Relaxed structures: Sc2Ni2Zn

Hydrostatic pressure was applied to Sc2Ni2Zn. The atoms and the lattice relaxed at each pressure.

Sc2Ni2Zn (Immm), relaxed in SOGGA (VASP):
{"group": "Immm", "cell": {"a": 4.048, "b": 5.093, "c": 7.407}, "sites": [["Ni", "4g", 0, 0.2708, 0], ["Sc", "4i", 0, 0, 0.2963], ["Zn", "2b", 0, 0.5, 0.5]]}

Sc2Ni2Zn (Immm), at 2 GPa, relaxed in r2SCAN (VASP):
{"group": "Immm", "cell": {"a": 4.06, "b": 5.123, "c": 7.421}, "sites": [["Ni", "4g", 0, 0.2719, 0], ["Sc", "4i", 0, 0, 0.2959], ["Zn", "2b", 0, 0.5, 0.5]]}

Sc2Ni2Zn (Immm), at 2 GPa, relaxed in PBEsol (VASP):
{"group": "Immm", "cell": {"a": 4.039, "b": 5.081, "c": 7.356}, "sites": [["Ni", "4g", 0, 0.271, 0], ["Sc", "4i", 0, 0, 0.2963], ["Zn", "2b", 0, 0.5, 0.5]]}

Sc2Ni2Zn (Immm), at 2 GPa, relaxed in SOGGA (VASP):
{"group": "Immm", "cell": {"a": 4.03, "b": 5.068, "c": 7.355}, "sites": [["Ni", "4g", 0, 0.2707, 0], ["Sc", "4i", 0, 0, 0.2964], ["Zn", "2b", 0, 0.5, 0.5]]}

Sc2Ni2Zn (Immm), at 4 GPa, relaxed in r2SCAN (VASP):
{"group": "Immm", "cell": {"a": 4.043, "b": 5.098, "c": 7.372}, "sites": [["Ni", "4g", 0, 0.2717, 0], ["Sc", "4i", 0, 0, 0.296], ["Zn", "2b", 0, 0.5, 0.5]]}

Sc2Ni2Zn (Immm), at 4 GPa, relaxed in PBEsol (VASP):
{"group": "Immm", "cell": {"a": 4.021, "b": 5.057, "c": 7.307}, "sites": [["Ni", "4g", 0, 0.2709, 0], ["Sc", "4i", 0, 0, 0.2964], ["Zn", "2b", 0, 0.5, 0.5]]}

Sc2Ni2Zn (Immm), at 4 GPa, relaxed in SOGGA (VASP):
{"group": "Immm", "cell": {"a": 4.014, "b": 5.044, "c": 7.306}, "sites": [["Ni", "4g", 0, 0.2706, 0], ["Sc", "4i", 0, 0, 0.2965], ["Zn", "2b", 0, 0.5, 0.5]]}

Sc2Ni2Zn (Immm), at 6 GPa, relaxed in r2SCAN (VASP):
{"group": "Immm", "cell": {"a": 4.027, "b": 5.075, "c": 7.326}, "sites": [["Ni", "4g", 0, 0.2716, 0], ["Sc", "4i", 0, 0, 0.2961], ["Zn", "2b", 0, 0.5, 0.5]]}

Sc2Ni2Zn (Immm), at 6 GPa, relaxed in PBEsol (VASP):
{"group": "Immm", "cell": {"a": 4.006, "b": 5.034, "c": 7.262}, "sites": [["Ni", "4g", 0, 0.2708, 0], ["Sc", "4i", 0, 0, 0.2965], ["Zn", "2b", 0, 0.5, 0.5]]}

Sc2Ni2Zn (Immm), at 6 GPa, relaxed in SOGGA (VASP):
{"group": "Immm", "cell": {"a": 3.999, "b": 5.022, "c": 7.26}, "sites": [["Ni", "4g", 0, 0.2705, 0], ["Sc", "4i", 0, 0, 0.2967], ["Zn", "2b", 0, 0.5, 0.5]]}
